Relaxed structures: P63/mmc PtSn(10-10) on Pnma SrNbO3(010)

4 cells of PtSn(10-10) on 3 of SrNbO3(010), with [0001] along [100]; the film is strained by +3.8% and +3.3% in the plane and −3.5% along its normal. The learned potential PET-MAD placed the film on the substrate, for up to three pairs of terminations. DFT then relaxed up to 6 Å on each side of the interface, with the rest of the substrate held and the rest of the film rigid, and the same atoms of each slab alone.

The interface (18 Nb, 54 O, 32 Pt, 32 Sn and 18 Sr atoms), relaxed in r2SCAN+rVV10:
154
Lattice="5.6759 0 0 0 17.0515 0 0 0 38.4" pbc="T T F"
O 0.062 0.276 7.125
O 2.923 2.554 7.126
O 0.062 5.96 7.125
O 2.923 8.238 7.126
O 0.062 11.643 7.125
O 2.923 13.922 7.126
Sr 2.696 0.089 7.284
Sr 5.523 2.749 7.286
Sr 2.696 5.773 7.284
Sr 5.523 8.432 7.286
Sr 2.696 11.457 7.284
Sr 5.523 14.116 7.286
O 1.268 4.12 8.959
O 4.104 4.405 8.964
O 1.268 9.804 8.959
O 4.104 10.089 8.964
O 1.268 15.488 8.959
O 4.104 15.773 8.964
Nb 2.821 2.851 9.11
Nb 5.66 5.675 9.111
Nb 2.821 8.535 9.11
Nb 5.66 11.358 9.111
Nb 2.821 14.219 9.11
Nb 5.66 17.042 9.111
O 1.55 1.28 9.301
O 4.391 1.563 9.31
O 1.55 6.964 9.301
O 4.391 7.247 9.31
O 1.55 12.648 9.301
O 4.391 12.931 9.31
O 2.805 3.05 11.129
O 5.65 5.47 11.13
O 2.805 8.734 11.129
O 5.65 11.153 11.13
O 2.805 14.418 11.129
O 5.65 16.837 11.13
Sr 2.918 0.006 11.184
Sr 0.081 2.835 11.186
Sr 2.918 5.69 11.184
Sr 0.081 8.519 11.186
Sr 2.918 11.374 11.184
Sr 0.081 14.203 11.186
O 4.386 1.531 12.941
O 4.366 12.904 12.942
O 1.562 1.3 12.987
O 1.545 6.984 13.007
O 4.379 7.221 13.02
O 1.511 12.671 12.988
Nb 0.021 5.671 13.15
Nb 2.837 8.534 13.149
Nb 2.835 14.217 13.148
Nb 0.016 17.038 13.148
Nb 2.876 2.846 13.173
O 4.147 4.385 13.212
O 1.274 9.825 13.242
O 4.121 10.07 13.205
Nb 5.654 11.359 13.173
O 1.325 4.131 13.252
O 1.303 15.509 13.26
O 4.143 15.747 13.266
O 0.048 0.197 15.126
O 2.99 2.684 15.104
O 0.048 5.774 15.134
O 2.812 8.446 15.134
O 5.538 11.508 15.1
O 2.81 14.009 15.122
Sr 2.824 0.072 15.285
Sr 2.83 5.642 15.285
Sr 5.672 8.569 15.299
Sr 0.001 14.127 15.283
Sr 0.044 2.839 15.359
Sr 2.79 11.355 15.36
O 1.524 4.212 16.881
O 1.315 9.995 16.892
O 1.421 15.627 16.878
O 4.259 15.626 16.934
O 1.515 1.456 17.035
O 4.306 4.267 16.997
O 1.421 7.109 17.024
O 4.213 9.938 17.008
O 1.317 12.75 17.018
O 4.303 1.402 17.13
Nb 5.649 5.733 17.134
O 4.258 7.099 17.105
Nb 2.866 8.466 17.142
O 4.208 12.794 17.125
Nb 2.869 14.247 17.107
Nb 5.643 17.008 17.11
Nb 2.901 2.839 17.317
Nb 5.615 11.37 17.329
Sn 1.398 0.722 19.51
Sn 1.404 5.019 19.529
Sn 1.467 9.231 19.536
Sn 1.46 13.521 19.518
Pt 2.883 2.867 19.949
Pt 5.652 11.372 19.951
Pt 2.896 7.116 20.339
Pt 5.649 7.129 20.344
Pt 5.644 15.64 20.268
Pt 2.893 15.66 20.271
Pt 5.664 2.86 20.417
Pt 2.875 11.388 20.429
Sn 4.223 0.752 21.259
Sn 4.223 4.957 21.272
Sn 4.317 9.287 21.275
Sn 4.318 13.498 21.259
Sn 1.468 2.861 22.619
Sn 1.433 7.124 22.642
Sn 1.394 11.389 22.626
Sn 1.432 15.65 22.599
Pt 2.858 0.727 23.64
Pt 0.005 13.524 23.643
Pt 0.007 0.724 23.653
Pt 0.006 4.995 23.664
Pt 2.861 4.989 23.654
Pt 0.004 9.26 23.656
Pt 2.858 9.254 23.664
Pt 2.857 13.526 23.654
Sn 4.27 2.862 24.722
Sn 4.27 7.125 24.722
Sn 4.27 11.388 24.722
Sn 4.27 15.651 24.722
Sn 1.433 0.73 25.997
Sn 1.433 4.993 25.997
Sn 1.433 9.255 25.997
Sn 1.433 13.518 25.997
Pt 0.014 2.861 27.067
Pt 2.849 2.858 27.064
Pt 0.014 7.124 27.067
Pt 2.849 7.121 27.064
Pt 0.014 11.386 27.067
Pt 2.849 11.384 27.064
Pt 0.014 15.649 27.067
Pt 2.849 15.647 27.064
Sn 4.271 0.73 28.11
Sn 4.271 4.993 28.11
Sn 4.271 9.256 28.11
Sn 4.271 13.519 28.11
Sn 1.436 2.856 29.421
Sn 1.436 7.119 29.421
Sn 1.436 11.381 29.421
Sn 1.436 15.644 29.421
Pt 0.029 0.723 30.402
Pt 2.839 0.721 30.404
Pt 0.029 4.986 30.402
Pt 2.839 4.983 30.404
Pt 0.029 9.249 30.402
Pt 2.839 9.246 30.404
Pt 0.029 13.512 30.402
Pt 2.839 13.509 30.404
Sn 4.275 2.857 31.317
Sn 4.275 7.12 31.317
Sn 4.275 11.383 31.317
Sn 4.275 15.646 31.317

The strained slab of P63/mmc PtSn(10-10) alone (32 Pt and 32 Sn atoms), relaxed in r2SCAN+rVV10:
64
Lattice="5.6759 0 0 0 17.0515 0 0 0 25.6" pbc="T T F"
Sn 1.435 0.734 6.79
Sn 1.435 4.997 6.79
Sn 1.435 9.26 6.79
Sn 1.435 13.523 6.79
Pt 0.027 2.865 7.822
Pt 2.843 2.865 7.822
Pt 0.027 7.128 7.822
Pt 2.843 7.128 7.822
Pt 0.027 11.391 7.822
Pt 2.843 11.391 7.822
Pt 0.027 15.654 7.822
Pt 2.843 15.654 7.822
Sn 4.273 0.734 8.682
Sn 4.273 4.997 8.681
Sn 4.273 9.26 8.681
Sn 4.273 13.523 8.681
Sn 1.435 2.867 10.096
Sn 1.435 7.13 10.096
Sn 1.435 11.393 10.096
Sn 1.435 15.656 10.096
Pt 0.003 0.736 11.093
Pt 2.867 0.736 11.092
Pt 0.003 4.999 11.093
Pt 2.867 4.999 11.092
Pt 0.003 9.262 11.093
Pt 2.867 9.262 11.092
Pt 0.003 13.525 11.093
Pt 2.867 13.524 11.092
Sn 4.272 2.868 12.164
Sn 4.272 7.13 12.164
Sn 4.272 11.393 12.164
Sn 4.272 15.656 12.164
Sn 1.435 0.735 13.438
Sn 1.435 4.998 13.438
Sn 1.435 9.261 13.438
Sn 1.435 13.524 13.438
Pt 0.016 2.866 14.508
Pt 2.852 2.864 14.506
Pt 0.016 7.129 14.508
Pt 2.852 7.127 14.506
Pt 0.016 11.392 14.508
Pt 2.852 11.39 14.506
Pt 0.016 15.655 14.508
Pt 2.852 15.652 14.506
Sn 4.274 0.736 15.552
Sn 4.274 4.998 15.552
Sn 4.274 9.261 15.552
Sn 4.274 13.524 15.552
Sn 1.438 2.861 16.863
Sn 1.438 7.124 16.863
Sn 1.438 11.387 16.863
Sn 1.438 15.65 16.863
Pt 0.032 0.729 17.844
Pt 2.841 0.726 17.846
Pt 0.032 4.992 17.844
Pt 2.841 4.989 17.846
Pt 0.032 9.255 17.844
Pt 2.841 9.252 17.846
Pt 0.032 13.518 17.844
Pt 2.841 13.515 17.846
Sn 4.277 2.862 18.759
Sn 4.277 7.125 18.759
Sn 4.277 11.388 18.759
Sn 4.277 15.651 18.759

The interface (18 Nb, 54 O, 32 Pt, 32 Sn and 18 Sr atoms), relaxed in r2SCAN+rVV10:
154
Lattice="5.6759 0 0 0 17.0515 0 0 0 38.4" pbc="T T F"
O 1.391 1.431 6.805
O 4.231 1.425 6.809
O 1.391 7.114 6.805
O 4.231 7.109 6.809
O 1.391 12.798 6.805
O 4.231 12.793 6.809
Nb 5.648 0.024 6.88
Nb 2.81 2.834 6.88
O 1.398 4.272 6.914
O 4.234 4.267 6.911
Nb 5.648 5.708 6.88
Nb 2.81 8.518 6.88
O 1.398 9.956 6.914
O 4.234 9.951 6.911
Nb 5.648 11.392 6.88
Nb 2.81 14.202 6.88
O 1.398 15.639 6.914
O 4.234 15.635 6.911
Sr 5.636 2.855 8.699
Sr 2.797 5.68 8.7
Sr 5.636 8.539 8.699
Sr 2.797 11.364 8.7
Sr 5.636 14.223 8.699
Sr 2.797 17.048 8.7
O 5.674 0.112 8.818
O 2.835 2.727 8.817
O 5.674 5.796 8.818
O 2.835 8.41 8.817
O 5.674 11.48 8.818
O 2.835 14.094 8.817
O 1.26 4.108 10.725
O 4.098 4.42 10.722
O 1.26 9.792 10.725
O 4.098 10.104 10.722
O 1.26 15.476 10.725
O 4.098 15.788 10.722
Nb 2.837 2.849 10.825
Nb 5.674 5.68 10.825
Nb 2.837 8.533 10.825
Nb 5.674 11.364 10.825
Nb 2.837 14.216 10.825
Nb 5.674 17.048 10.825
O 1.567 1.271 10.941
O 4.404 1.574 10.942
O 1.567 6.955 10.941
O 4.404 7.258 10.942
O 1.567 12.639 10.941
O 4.404 12.941 10.942
O 2.915 3.024 12.834
O 5.586 5.482 12.817
Sr 0.017 8.557 12.84
O 2.892 8.751 12.832
O 5.604 11.164 12.831
Sr 0.013 14.237 12.83
O 2.91 14.397 12.798
O 5.579 16.895 12.812
Sr 0.019 2.84 12.855
Sr 2.88 5.66 12.904
Sr 2.884 11.367 12.901
Sr 2.891 17.042 12.908
O 1.432 7.103 14.445
O 1.449 1.397 14.486
O 1.438 12.787 14.466
O 4.332 7.184 14.683
O 4.312 12.864 14.659
O 1.364 15.571 14.698
O 4.338 1.516 14.76
O 1.341 4.188 14.77
Nb 0.026 0.052 14.894
Nb 2.817 2.845 14.933
Nb 0.013 5.703 14.85
Nb 2.812 8.519 14.91
O 1.338 9.884 14.877
Nb 0.007 11.386 14.916
Nb 2.82 14.22 14.863
O 4.227 15.672 14.925
O 4.218 4.308 15.042
O 4.226 9.982 15.053
Sr 0.011 14.3 16.591
O 0.339 5.904 16.696
O 2.634 8.19 16.746
O 0.245 11.766 16.722
O 2.628 14 16.723
O 0.296 17.046 16.727
O 2.528 2.565 16.762
Sr 5.631 8.451 16.776
Sr 0 3.139 16.927
Sr 2.509 0.259 17.817
Sr 2.535 11.73 17.77
Sr 2.468 6.058 17.975
Sn 5.259 1.418 19.704
Sn 5.26 5.697 19.69
Sn 5.246 10.021 19.651
Sn 5.236 14.244 19.779
Pt 1.032 3.599 20.532
Pt 1.018 7.832 20.526
Pt 3.822 3.596 20.561
Pt 3.832 7.831 20.568
Pt 1.021 12.096 20.673
Pt 3.829 12.094 20.686
Pt 1.025 16.384 20.679
Pt 3.828 16.388 20.684
Sn 2.421 1.502 21.577
Sn 2.418 5.716 21.599
Sn 2.416 9.925 21.551
Sn 2.422 14.241 21.571
Sn 5.266 3.585 22.875
Sn 5.27 7.847 22.887
Sn 5.273 12.103 22.99
Sn 5.27 16.382 22.988
Pt 1.019 1.469 23.966
Pt 3.838 1.466 23.97
Pt 1.012 5.715 23.954
Pt 3.844 5.716 23.962
Pt 1.022 9.963 23.962
Pt 3.837 9.967 23.964
Pt 1.023 14.243 23.978
Pt 3.837 14.243 23.977
Sn 2.43 3.585 25.032
Sn 2.43 7.848 25.032
Sn 2.43 12.111 25.032
Sn 2.43 16.374 25.032
Sn 5.269 1.453 26.306
Sn 5.269 5.716 26.306
Sn 5.269 9.979 26.306
Sn 5.269 14.242 26.306
Pt 1.009 3.582 27.374
Pt 3.85 3.584 27.376
Pt 1.009 7.844 27.374
Pt 3.85 7.847 27.376
Pt 1.009 12.107 27.374
Pt 3.85 12.11 27.376
Pt 1.009 16.37 27.374
Pt 3.85 16.373 27.376
Sn 2.431 1.453 28.42
Sn 2.431 5.716 28.42
Sn 2.431 9.979 28.42
Sn 2.431 14.242 28.42
Sn 5.271 3.579 29.731
Sn 5.271 7.842 29.731
Sn 5.271 12.105 29.731
Sn 5.271 16.367 29.731
Pt 0.999 1.444 30.714
Pt 3.865 1.447 30.712
Pt 0.999 5.707 30.714
Pt 3.865 5.71 30.712
Pt 0.999 9.97 30.714
Pt 3.865 9.973 30.712
Pt 0.999 14.232 30.714
Pt 3.865 14.235 30.712
Sn 2.435 3.58 31.627
Sn 2.435 7.843 31.627
Sn 2.435 12.106 31.627
Sn 2.435 16.369 31.627
